Relaxed crystal structures

Na2AgSb2 (C2/m), relaxed in r2SCAN+rVV10:
{"group": "C2/m", "cell": {"a": 11.529, "b": 4.726, "c": 10.979, "beta": 118.26}, "sites": [["Na", "4i", 0.0025, 0, 0.3245], ["Na", "4i", 0.1844, 0, 0.1017], ["Ag", "4i", 0.2791, 0, 0.6483], ["Sb", "4i", 0.3625, 0, 0.4358], ["Sb", "4i", 0.4794, 0, 0.1163]]}

Na2PdH2 (I4/mmm), relaxed in r2SCAN+rVV10:
{"group": "I4/mmm", "cell": {"a": 3.513, "c": 11.214}, "sites": [["Na", "4e", 0, 0, 0.3598], ["Pd", "2a", 0, 0, 0], ["H", "4e", 0, 0, 0.1503]]}

Na2Ca2N (P-3m1), relaxed in r2SCAN+rVV10:
{"group": "P-3m1", "cell": {"a": 3.608, "c": 12.582}, "sites": [["N", "1a", 0, 0, 0], ["Ca", "2d", "1/3", "2/3", 0.0986], ["Na", "2d", "1/3", "2/3", 0.6265]]}

Na2YO2 (P-3m1), relaxed in r2SCAN+rVV10:
{"group": "P-3m1", "cell": {"a": 3.406, "c": 8.769}, "sites": [["Y", "1a", 0, 0, 0], ["O", "2d", "1/3", "2/3", 0.1331], ["Na", "2d", "1/3", "2/3", 0.6835]]}

Na2YO2 (P-3m1), relaxed in r2SCAN+rVV10:
{"group": "P-3m1", "cell": {"a": 3.409, "c": 17.404}, "sites": [["Na", "1a", 0, 0, 0], ["O", "2d", "1/3", "2/3", 0.0896], ["Y", "2d", "1/3", "2/3", 0.8435], ["O", "2c", 0, 0, 0.2235], ["Na", "2d", "1/3", "2/3", 0.3159], ["Na", "1b", 0, 0, 0.5]]}

NaYO2 (R-3m), relaxed in r2SCAN+rVV10:
{"group": "R-3m", "cell": {"a": 3.394, "c": 16.375}, "sites": [["Na", "3a", 0, 0, 0], ["Y", "3b", 0, 0, 0.5], ["O", "6c", 0, 0, 0.2381]]}

Na2LuO2 (P-3m1), relaxed in r2SCAN+rVV10:
{"group": "P-3m1", "cell": {"a": 3.326, "c": 17.402}, "sites": [["Na", "1a", 0, 0, 0], ["O", "2d", "1/3", "2/3", 0.0899], ["Lu", "2d", "1/3", "2/3", 0.844], ["O", "2c", 0, 0, 0.2221], ["Na", "2d", "1/3", "2/3", 0.3146], ["Na", "1b", 0, 0, 0.5]]}

Na2LuS2 (P-3m1), relaxed in r2SCAN+rVV10:
{"group": "P-3m1", "cell": {"a": 3.853, "c": 19.595}, "sites": [["Na", "1a", 0, 0, 0], ["S", "2d", "1/3", "2/3", 0.0918], ["Lu", "2d", "1/3", "2/3", 0.8324], ["S", "2c", 0, 0, 0.2442], ["Na", "2d", "1/3", "2/3", 0.3363], ["Na", "1b", 0, 0, 0.5]]}

Na2LaO2 (P-3m1), relaxed in r2SCAN+rVV10:
{"group": "P-3m1", "cell": {"a": 3.655, "c": 17.508}, "sites": [["Na", "1a", 0, 0, 0], ["O", "2d", "1/3", "2/3", 0.0869], ["La", "2d", "1/3", "2/3", 0.8436], ["O", "2c", 0, 0, 0.2262], ["Na", "2d", "1/3", "2/3", 0.3176], ["Na", "1b", 0, 0, 0.5]]}

Na2LiCl2 (P-3m1), relaxed in r2SCAN+rVV10:
{"group": "P-3m1", "cell": {"a": 3.739, "c": 18.983}, "sites": [["Na", "1a", 0, 0, 0], ["Cl", "2d", "1/3", "2/3", 0.0887], ["Li", "2d", "1/3", "2/3", 0.8361], ["Cl", "2c", 0, 0, 0.2393], ["Na", "2d", "1/3", "2/3", 0.3311], ["Na", "1b", 0, 0, 0.5]]}

Na2Sr2N (P-3m1), relaxed in r2SCAN:
{"group": "P-3m1", "cell": {"a": 3.828, "c": 26.215}, "sites": [["Sr", "2d", "1/3", "2/3", 0.0808], ["N", "2d", "1/3", "2/3", 0.8664], ["Sr", "2c", 0, 0, 0.185], ["Na", "2d", "1/3", "2/3", 0.3244], ["Na", "2d", "1/3", "2/3", 0.5583]]}

Na2Sr2N (P-3m1), relaxed in r2SCAN+rVV10:
{"group": "P-3m1", "cell": {"a": 3.81, "c": 26.211}, "sites": [["Na", "1a", 0, 0, 0], ["Sr", "2d", "1/3", "2/3", 0.1404], ["N", "2d", "1/3", "2/3", 0.8075], ["Sr", "2c", 0, 0, 0.2446], ["Na", "2d", "1/3", "2/3", 0.3816], ["Na", "1b", 0, 0, 0.5]]}

Na2YS2 (P-3m1), relaxed in r2SCAN:
{"group": "P-3m1", "cell": {"a": 3.953, "c": 19.702}, "sites": [["Na", "1a", 0, 0, 0], ["S", "2d", "1/3", "2/3", 0.0912], ["Y", "2d", "1/3", "2/3", 0.832], ["S", "2c", 0, 0, 0.2465], ["Na", "2d", "1/3", "2/3", 0.3355], ["Na", "1b", 0, 0, 0.5]]}

Na2Ca2N (P-3m1), relaxed in r2SCAN+rVV10:
{"group": "P-3m1", "cell": {"a": 3.601, "c": 25.358}, "sites": [["Na", "1a", 0, 0, 0], ["Ca", "2d", "1/3", "2/3", 0.1395], ["N", "2d", "1/3", "2/3", 0.8114], ["Ca", "2c", 0, 0, 0.2375], ["Na", "2d", "1/3", "2/3", 0.3752], ["Na", "1b", 0, 0, 0.5]]}

Na2Ca2N (P-3m1), relaxed in r2SCAN+rVV10:
{"group": "P-3m1", "cell": {"a": 3.604, "c": 25.233}, "sites": [["Ca", "2d", "1/3", "2/3", 0.0762], ["N", "2d", "1/3", "2/3", 0.8736], ["Ca", "2c", 0, 0, 0.1746], ["Na", "2d", "1/3", "2/3", 0.313], ["Na", "2d", "1/3", "2/3", 0.5617]]}

Na2Ca2N (R-3m), relaxed in r2SCAN+rVV10:
{"group": "R-3m", "cell": {"a": 3.602, "c": 76.126}, "sites": [["Na", "3a", 0, 0, 0], ["Ca", "6c", 0, 0, 0.2868], ["N", "6c", 0, 0, 0.3961], ["Ca", "6c", 0, 0, 0.0791], ["Na", "6c", 0, 0, 0.2085], ["Na", "3b", 0, 0, 0.5]]}
